Relaxed structures: amorphous Sn49Zn26In15Mg10 oxide

A learned potential made each cell by melting and quenching, and DFT then relaxed it at 0 K.

A cell of the glass, with its volume free (In6Mg4O61Sn19Zn10), relaxed in r2SCAN+rVV10:
100
Lattice="10.7601 0 0 0 10.7601 0 0 0 10.7601" pbc="T T T"
O 8.657 0.707 0
O 2.038 4.906 0.112
O 1.482 8.244 0.147
O 9.651 4.96 0.175
Sn 5.224 8.305 0.175
O 9.446 8.311 0.285
O 6.887 9.296 0.252
O 0.494 10.753 0.515
Zn 2.452 6.673 0.573
O 4.022 3.497 1.006
O 6.181 1.125 1.094
O 1.088 2.65 1.119
In 6.02 4.743 1.074
O 3.28 0.757 1.393
Sn 8.772 6.7 1.408
Zn 8.81 3.554 1.457
O 5.338 6.714 1.5
Sn 0.151 8.922 1.476
O 3.943 8.82 1.753
In 7.72 10.332 1.826
Mg 10.711 1.302 2.017
Sn 2.216 4.067 1.996
Sn 4.715 2.031 2.216
O 7.881 5.133 2.289
O 10.519 7.092 2.401
O 2.625 6.176 2.484
O 7.807 8.051 2.586
O 9.773 10.185 2.649
O 9.148 2.209 2.683
O 5.882 3.511 2.923
Sn 3.025 10.285 2.963
Sn 4.242 7.203 3.11
O 1.392 9.066 3.138
O 0.782 4.342 3.39
O 3.135 3.115 3.542
O 1.266 0.919 3.599
O 4.459 0.713 3.743
O 7.08 10.219 3.817
Zn 6.991 5.215 4.009
In 0.847 6.31 3.982
O 5.166 5.934 4.289
O 3.94 8.843 4.288
Zn 4.555 4.097 4.436
Zn 8.938 2.55 4.542
Sn 7.762 8.46 4.537
Sn 0.048 10.272 4.466
Mg 1.317 2.757 4.591
Zn 5.831 0.394 4.995
O 7.876 6.606 5.102
O 7.689 3.909 5.32
O 2.495 6.669 5.284
O 9.625 0.834 5.371
O 9.491 9.012 5.505
O 10.369 3.545 5.658
O 1.481 9.857 5.834
O 10.733 6.451 5.957
Sn 2.967 8.498 6.019
O 7.055 1.343 6.107
O 4.86 3.179 6.077
O 6.875 9.324 6.295
In 8.979 5.345 6.37
O 1.737 2.236 6.555
O 3.963 10.278 6.763
Sn 8.372 10.689 6.806
Sn 6.677 3.183 6.946
Zn 2.256 0.481 7.095
In 1.688 5.802 7.141
O 4.484 7.748 7.117
Zn 10.227 7.962 7.241
Zn 3.497 2.963 7.365
Sn 10.66 2.798 7.495
O 6.688 5.176 7.697
O 1.681 7.894 7.729
O 9.401 1.216 7.921
O 8.72 3.714 7.903
O 3.459 5.016 7.916
Sn 5.486 9.492 7.879
O 9.009 6.603 8.219
O 0.574 4.53 8.279
Sn 5.073 6.212 8.35
O 9.417 9.423 8.339
O 5.936 2.463 8.635
O 6.968 10.686 8.553
O 1.503 10.56 8.843
O 6.18 7.888 8.97
O 3.206 2.355 9.127
Sn 2.474 8.848 9.318
O 0.314 2.128 9.431
Sn 8.21 5.045 9.371
Sn 10.188 0.221 9.511
Mg 8.119 8.209 9.549
O 4.257 9.788 9.586
Mg 3.591 4.088 9.876
O 3.704 7.271 9.886
Sn 6.936 1.495 10.011
O 5.217 5.093 9.967
Zn 0.433 4.01 10.245
In 2.139 1.353 10.493
O 7.492 6.456 10.614
O 7.481 3.456 10.668

A cell of the glass, with its volume free (In6Mg4O61Sn19Zn10), relaxed in r2SCAN+rVV10:
100
Lattice="10.7914 0 0 0 10.7914 0 0 0 10.7914" pbc="T T T"
O 0.859 5.305 0.015
Sn 6.848 8.002 0.146
O 5.922 0.961 0.162
O 4.994 8.803 0.155
Sn 4.508 4.671 0.279
O 9.067 4.61 0.358
O 3.024 3.307 0.54
O 10.516 7.697 0.64
Zn 4.508 10.53 0.578
In 8.161 0.541 0.821
O 10.245 10.433 0.885
Sn 10.419 3.227 1.053
O 3.54 6.233 1.169
O 7.959 9.278 1.204
Zn 7.446 4.938 1.323
O 5.944 3.821 1.413
O 2.048 9.691 1.439
O 1.029 1.649 1.566
O 7.627 6.811 1.669
Zn 5.657 1.975 1.925
O 8.896 2.279 1.864
In 1.423 6.079 1.877
O 3.88 1.057 1.998
Sn 9.142 8.004 2.346
Sn 2.542 2.638 2.455
O 0.852 4.051 2.504
Sn 0.573 10.682 2.593
O 6.938 0.699 2.69
O 10.101 6.199 2.787
Mg 4.205 7.064 2.871
O 5 8.865 2.931
Zn 3.537 10.075 2.881
O 3.793 4.012 3.105
O 2.29 7.171 3.394
O 10.641 8.919 3.378
Mg 8.347 1.797 3.713
O 8.048 8.778 3.904
O 10.124 0.762 4.015
Sn 6.346 9.902 3.973
O 2.066 10.147 4.096
O 2.126 1.95 4.291
O 5.101 6.147 4.381
Sn 10.238 5.352 4.552
O 4.86 0.344 4.678
O 9.158 3.404 4.748
O 6.454 3.407 4.83
Sn 1.468 8.32 4.835
Sn 4.576 4.234 4.854
In 0.279 2.35 5.105
O 7.606 0.383 5.193
In 9.228 9.843 5.287
Mg 3.073 0.635 5.409
O 0.84 4.33 5.504
O 0.177 6.986 5.518
O 8.664 5.91 5.666
O 5.887 8.706 5.73
In 5.996 1.507 5.987
O 3.023 7.967 6.108
O 0.285 9.556 6.085
O 4.218 2.722 6.232
Sn 7.764 4.231 6.235
Sn 4.826 6.988 6.201
O 3.719 5.255 6.451
O 6.323 5.529 7.025
Zn 9.654 7.165 6.981
O 8.393 8.686 7.011
O 0.36 1.892 7.148
O 2.599 10.596 7.105
O 7.23 2.559 7.388
Zn 0.445 4.466 7.392
Sn 6.476 9.223 7.58
O 9.29 4.052 7.697
Sn 0.691 10.698 7.705
O 5.84 0.309 7.766
O 9.416 0.281 7.915
Zn 3.065 8.896 7.869
Sn 3.905 3.9 7.956
O 4.952 7.929 8.095
Sn 9.365 2.201 8.429
O 1.946 3.815 8.381
O 0.005 6.222 8.359
O 4.015 2.075 8.913
Zn 6.712 5.623 8.903
O 0.009 9.017 8.852
Zn 8.989 9.397 8.862
Sn 6.08 1.837 9.171
Zn 1.832 6.052 9.217
O 5.709 3.886 9.324
O 3.684 5.496 9.307
O 7.209 9.393 9.448
O 8.169 6.886 9.527
O 1.541 0.22 9.574
O 2.354 8.075 9.568
O 8.024 1.774 9.848
In 2.04 2.208 9.792
O 10.717 2.597 9.954
Mg 4.086 7.337 10.126
Sn 9.906 6.163 10.189
O 5.828 6.263 10.543
Sn 0.939 9.313 10.605

A cell of the glass, with its volume free (In6Mg4O61Sn19Zn10), relaxed in r2SCAN+rVV10:
100
Lattice="10.8724 0 0 0 10.8724 0 0 0 10.8724" pbc="T T T"
Sn 8.828 7.751 0.091
O 8.818 0.461 0.284
In 0.856 10.044 0.275
Zn 1.368 7.156 0.583
O 10.687 8.286 0.636
Sn 6.548 3.294 0.659
Zn 3.908 4.891 0.708
O 0.168 3.573 0.864
Zn 3.992 9.354 0.903
O 3.265 0.394 0.982
O 9.242 6.029 1.012
Sn 7.092 10.849 1.033
O 7.525 8.792 1.218
O 8.425 3.135 1.28
Mg 10 1.71 1.422
O 2.824 3.19 1.555
O 5.545 4.663 1.61
O 2.671 6.138 1.643
O 5.856 1.691 1.808
O 2.132 8.89 1.844
O 10.764 10.674 2.086
In 1.304 4.564 2.31
O 4.846 8.133 2.324
Sn 3.691 1.648 2.505
O 7.164 10.596 3.032
O 0.506 6.492 3.144
Zn 9.375 6.52 3.132
Sn 3.086 7.518 3.136
O 7.425 6.5 3.248
Sn 6.765 8.364 3.21
O 9.514 1.624 3.332
Mg 6.326 4.958 3.364
Sn 1.308 10.241 3.375
O 4.559 0.112 3.635
O 1.918 1.268 3.557
O 8.738 8.648 3.77
Sn 9.135 10.597 3.9
In 6.21 1.443 4.14
O 4.2 2.619 4.244
O 7.028 3.351 4.307
O 1.54 4.07 4.252
O 2.622 9.181 4.376
O 9.565 5.065 4.636
In 9.092 2.974 4.835
O 5.201 5.565 4.793
O 2.871 6.674 4.909
O 5.569 8.647 4.926
O 10.868 10.216 4.866
In 0.816 5.857 5.125
O 8.004 0.799 5.297
Sn 2.038 2.432 5.263
Sn 4.051 10.167 5.419
Zn 5.035 3.883 5.612
Zn 8.141 5.573 5.888
O 0.08 2.598 6.014
Sn 4.797 7.035 6.06
O 5.456 0.539 6.231
O 2.658 0.72 6.344
O 3.24 3.412 6.565
O 8.69 9.336 6.632
O 6.708 6.615 6.746
Zn 10.667 9.585 6.719
O 8.579 3.766 6.938
O 9.384 6.693 6.947
O 3.94 8.84 6.925
Sn 7.239 10.677 6.898
O 0.866 5.242 7.124
O 1.08 8.138 7.164
Mg 4.327 1.853 7.299
O 5.748 3.196 7.292
Sn 10.471 3.616 7.75
O 3.751 6.419 7.693
Sn 7.932 7.824 7.821
O 10.673 0.28 7.877
O 6.475 9.237 8.061
In 2.74 4.653 8.156
O 7.783 1.056 8.27
Sn 0 6.847 8.281
Sn 1.597 0.793 8.492
Sn 7.3 3.011 8.471
Sn 2.809 8.149 8.485
O 1.268 2.888 8.579
O 3.433 1.369 8.916
O 9.597 8.247 9.108
O 10.226 5.169 9.203
Zn 9.471 0.783 9.333
O 9.36 2.784 9.318
O 1.929 9.806 9.309
O 1.588 6.843 9.536
O 7.285 7.285 9.723
Zn 5.787 8.5 9.773
O 6.032 2.157 10.005
O 7.397 4.422 9.972
O 3.082 4.241 10.066
O 3.967 8.168 10.146
Zn 4.519 0.918 10.345
O 0.681 1.099 10.444
Mg 1.78 2.851 10.646
Sn 9.346 4.335 10.8
O 5.606 10.228 10.806

A cell of the glass, with its volume free (In6Mg4O61Sn19Zn10), relaxed in r2SCAN+rVV10:
100
Lattice="10.7541 0 0 0 10.7541 0 0 0 10.7541" pbc="T T T"
O 5.64 1.538 0.133
In 1.418 3.013 0.126
O 10.419 9.053 0.19
O 3.252 6.41 0.532
O 8.335 6.637 0.454
O 7.658 9.546 0.52
Mg 6.591 7.89 0.61
O 10.182 3.721 0.737
Sn 3.264 8.425 0.741
O 8.25 1.798 0.979
O 4.597 3.792 1.011
O 4.979 9.249 1.049
Sn 6.524 3.138 1.061
O 2.068 10.028 1.083
O 0.379 1.297 1.154
O 0.422 6.298 1.317
Zn 4.766 0.429 1.444
Sn 9.34 5.52 1.808
Mg 7.896 0.021 1.988
O 2.035 3.87 2.03
O 7.901 4.154 2.104
In 0.008 8.277 2.068
O 3.287 1.398 2.262
Sn 2.188 5.855 2.278
Sn 9.695 2.609 2.397
O 6.334 7.275 2.424
O 2.21 7.955 2.447
Sn 1.546 0.48 2.743
O 6.141 0.194 2.887
Sn 3.816 3.249 2.873
O 5.812 2.808 3.071
O 10.622 10.073 3.141
O 4.015 5.267 3.169
Zn 5.885 9.08 3.166
O 9.589 7.032 3.287
O 10.067 4.356 3.426
O 8.529 1.352 3.565
O 0.488 1.955 3.651
O 8.075 9.309 3.793
Sn 5.512 6.309 3.938
O 1.752 6.248 4.263
O 4.631 8.097 4.271
O 2.433 10.321 4.282
Sn 6.5 1.498 4.472
O 7.394 5.961 4.59
In 2.616 8.224 4.597
Zn 0.02 5.644 4.678
Sn 9.415 10.624 4.753
O 3.52 2.842 4.855
Sn 8.453 7.659 4.934
Zn 0.335 2.84 5.321
Zn 3.274 0.955 5.36
O 5.135 0.41 5.531
O 6.954 2.948 5.831
Zn 8.008 4.651 5.829
O 4.881 5.742 5.795
O 7.656 0.315 5.85
O 9.797 9.004 5.878
O 10.258 1.11 6.116
O 9.771 6.487 6.098
O 6.924 8.107 6.302
O 9.619 3.73 6.415
O 1.481 4.015 6.431
In 3.526 4.313 6.449
O 1.882 8.308 6.542
Zn 8.537 1.942 6.82
Sn 6.125 9.965 6.848
O 4.554 8.586 7.048
O 2.455 0.649 7.117
Sn 0.003 7.922 7.319
Sn 5.582 6.856 7.415
O 7.036 5.358 7.543
Mg 0.54 0.881 7.743
Zn 6.388 3.43 7.812
Sn 0.15 4.44 7.9
Sn 2.944 9.524 7.858
O 4.476 3.212 8.046
O 0.805 6.315 8.229
O 4.001 5.895 8.261
O 4.749 0.018 8.352
O 0.846 9.701 8.429
Mg 3.575 1.567 8.52
O 7.593 2.096 8.531
O 7.315 10.036 8.476
O 9.15 7.749 8.608
O 0.2 2.622 8.759
O 9.312 4.628 9.124
O 9.777 0.428 9.448
Sn 7.882 5.947 9.367
Zn 2.35 6.425 9.358
O 6.331 7.254 9.371
Zn 6.383 0.625 9.459
O 2.865 8.411 9.539
O 2.238 4.368 9.594
Sn 8.784 9.388 9.687
O 2.185 1.224 9.842
In 9.127 2.539 9.881
In 4.379 4.568 9.868
O 6.598 4.352 10.082
Sn 0.795 10.627 10.389

A cell of the glass, with its volume free (In6Mg4O61Sn19Zn10), relaxed in r2SCAN+rVV10:
100
Lattice="10.7311 0 0 0 10.7311 0 0 0 10.7311" pbc="T T T"
Sn 1.931 7.854 0.112
O 8.512 9.997 0.13
Sn 6.606 9.539 0.206
O 5.985 5.262 0.303
O 8.697 7.128 0.338
Zn 0.846 0.265 0.534
O 7.768 2.065 0.526
O 0.293 9.117 0.553
O 10.726 3.868 0.833
O 3.224 4.183 1.106
Sn 6.615 3.551 1.154
Zn 5.087 6.906 1.302
Sn 3.533 2.148 1.384
O 1.091 6.484 1.407
Sn 9.485 2.313 1.655
O 5.555 8.773 1.686
In 9.434 6.028 1.849
O 2.735 8.605 1.846
O 8.292 4.165 2.042
Sn 1.433 4.562 2.038
Zn 9.989 9.499 2.203
O 0.019 0.614 2.338
O 4.507 0.82 2.53
O 2.005 2.641 2.66
O 5.257 3.374 2.662
Sn 3.997 9.59 2.973
O 5.267 6.189 3.059
Mg 1.926 7.268 3.079
O 7.222 1.294 3.305
O 10.704 5.21 3.34
O 8.579 9.014 3.288
O 9.929 2.649 3.58
O 2.483 5.407 3.606
O 8.266 6.297 3.713
O 0.381 8.286 3.696
O 2.44 0.007 3.981
Sn 0.915 1.62 4.034
Sn 4.265 4.698 3.966
Sn 5.602 1.917 4.172
Zn 9.085 4.366 4.262
O 5.438 9.284 4.33
Mg 7.403 10.242 4.307
In 6.383 7.108 4.546
O 3.024 8.149 4.481
Sn 9.388 7.732 4.723
O 3.955 2.904 4.893
Sn 1.438 9.357 5.14
Zn 1.037 5.127 5.228
O 1.31 3.129 5.457
O 4.793 5.696 5.61
O 7.639 8.482 5.562
O 8.544 0.382 5.655
O 0.53 0.458 5.668
O 6.463 3.317 5.707
O 5.963 0.726 5.753
O 10.004 6.049 5.799
O 9.041 3.54 6.081
Zn 3.498 7.189 6.238
O 10.472 8.725 6.173
In 4.555 10.032 6.218
O 7.189 6.078 6.427
Sn 7.76 1.966 6.546
O 2.073 6.024 6.574
Zn 2.976 2.662 6.756
O 2.596 9.425 6.756
Mg 0.047 2.729 6.921
Sn 5.822 4.716 7.142
O 5.068 8.246 7.129
Sn 9.811 10.422 7.052
Sn 8.946 5.235 7.335
In 7.152 8.058 7.549
O 3.96 0.744 7.703
O 9.455 1.555 7.81
O 1.562 1.949 8.016
O 4.528 3.347 8.038
O 10.558 4.339 8.193
Zn 1.211 5.835 8.236
O 8.43 9.543 8.295
O 7.018 1.54 8.376
O 7.398 4.516 8.512
O 4.887 5.917 8.502
O 8.726 6.928 8.495
In 2.168 10.637 8.503
O 0.185 9.996 8.718
Sn 5.182 1.606 8.989
Zn 4.424 7.885 9.034
O 2.216 4.543 9.368
O 0.626 7.241 9.42
Zn 8.579 1.031 9.608
O 2.987 9.061 9.619
In 0.819 3.024 9.704
O 6.339 7.989 9.678
Sn 9.711 8.461 9.692
Mg 7.353 6.177 9.853
Sn 4.057 4.813 9.983
O 5.327 0.119 10.287
O 10.249 1.551 10.571
O 2.376 1.345 10.699
O 4.976 2.808 10.665
O 3.67 6.712 10.715

A cell of the glass, with its volume free (In6Mg3O63Sn20Zn11), relaxed in r2SCAN+rVV10:
103
Lattice="10.8685 0 0 0 10.8685 0 0 0 10.8685" pbc="T T T"
O 6.829 8.345 0.057
Sn 6.271 4.059 0.188
O 9.979 3.605 0.328
Sn 9.654 5.681 0.351
In 1.701 10.741 0.429
O 9.478 7.809 0.518
Sn 5.074 9.263 0.531
O 0.213 1.255 0.795
Mg 1.172 3.34 0.761
O 0.751 5.438 1.014
O 3.006 2.556 1.219
O 5.839 2.355 1.303
Sn 8.195 9.198 1.328
Mg 4.435 6.251 1.359
O 3.583 10.336 1.358
O 2.021 7.843 1.567
O 5.891 4.942 2.006
O 8.723 1.811 2.053
O 6.548 10.305 2.149
O 8.917 5.33 2.17
O 4.857 8.014 2.198
Zn 9.552 3.6 2.535
O 1.268 10.475 2.474
O 3.252 5.31 2.612
Sn 10.562 0.812 2.713
Sn 1.356 6.245 2.708
O 9.387 10.022 2.739
Sn 6.883 1.366 2.803
O 0.525 2.815 2.762
In 4.144 3.348 2.764
Zn 7.259 5.86 2.992
O 7.603 7.907 2.989
Sn 2.715 9.228 3.013
O 10.625 6.954 3.835
Zn 9.356 8.409 3.848
O 5.302 1.922 3.903
Sn 5.881 8.606 3.911
O 2.403 7.484 3.971
O 4.226 9.728 4.25
O 2.809 2.519 4.487
O 9.763 3.655 4.616
O 1.485 5.141 4.555
O 10.74 1.085 4.706
O 7.775 1.435 4.7
Sn 0.966 3.229 4.722
O 7.657 5.369 4.817
In 3.574 6.012 4.787
Zn 9.547 5.628 4.937
O 4.807 4.411 4.954
O 1.635 9.581 4.995
O 5.462 7 5.083
O 6.796 9.636 5.342
Zn 6.24 0.604 5.596
O 9.668 8.886 5.646
In 1.006 7.445 5.688
Sn 9.275 2.138 5.907
Sn 4.255 2.689 5.878
Mg 3.251 10.325 5.93
Sn 0.17 10.363 6.092
Sn 6.275 5.362 6.227
O 4.535 0.833 6.455
O 2.873 6.94 6.505
O 0.325 2.901 6.646
O 10.432 6.098 6.599
O 6.037 3.284 6.759
O 9.41 0.369 6.89
In 8.095 9.565 6.94
O 1.684 0.496 7.044
O 3.039 3.265 7.404
O 0.672 8.797 7.444
O 8.542 3.129 7.487
O 7.618 5.915 7.642
O 6.854 0.426 7.7
O 3.653 9.393 7.668
Zn 9.391 4.856 7.794
O 4.873 5.61 7.815
Zn 10.463 7.357 8.119
Sn 3.975 7.452 8.13
O 5.969 8.236 8.155
Sn 1.404 2.13 8.279
Sn 6.841 2.328 8.307
Zn 5.275 10.261 8.304
Zn 1.979 9.939 8.5
O 8.764 8.459 8.597
O 10.56 1.449 9.04
Sn 3.497 4.51 9.009
O 2.493 6.311 9.066
Sn 7.298 7.17 9.223
O 10.025 5.928 9.295
O 5.179 2.947 9.427
O 2.56 0.793 9.583
O 1.868 3.521 9.698
Zn 10.008 9.236 9.992
O 7.642 2.632 10.116
O 1.057 9.174 10.086
O 4.036 7.991 10.247
O 5.39 10.811 10.16
O 7.541 5.571 10.483
Sn 9.415 1.743 10.615
O 4.557 5.089 10.642
Zn 2.044 7.447 10.568
In 4.224 1.527 10.801
O 8.847 10.606 10.794
